Relaxed surfaces of SnLaBi (P4/nmm)

Miller indices refer to the conventional cell with roughly a = 4.5 Å, c = 9.3 Å. A slab's termination, or an adsorbate's site, needn't be the most stable one. Unless it was free, the lattice is the bulk crystal's, which may come from another functional.

A (113) slab (10 Bi, 10 La and 10 Sn atoms), relaxed in r2SCAN+rVV10 with the first 10 atoms held:
30
Lattice="6.5067 0 0 3.2533 13.1971 0 0 0 26.453" pbc="T T F"
La 6.507 6.592 11.938
Bi 3.253 6.707 12.064
Bi 3.253 11.23 12.2
La 6.507 11.345 12.326
Sn 1.627 1.167 13.227
Sn 4.88 1.167 13.227
La 3.253 4.186 14.127
Bi 6.507 4.301 14.253
Bi 6.507 8.824 14.389
La 3.253 8.939 14.516
Bi 6.507 3.242 7.536
La 3.253 3.003 8.033
Sn 1.498 5.616 9.119
Sn 5.009 5.616 9.119
Bi 6.507 9.191 9.604
Bi 3.253 0.327 9.78
La 3.253 8.861 9.81
La 6.507 0.727 10.199
Sn 1.757 3.4 11.079
Sn 4.75 3.4 11.079
Sn 5.01 12.131 15.374
Sn 8.003 12.131 15.374
La 6.507 1.607 16.254
La 6.507 6.67 16.643
Bi 3.253 2.007 16.673
Bi 3.253 6.34 16.849
Sn 4.751 9.915 17.334
Sn 8.262 9.915 17.334
La 6.507 12.528 18.42
Bi 3.253 12.289 18.917
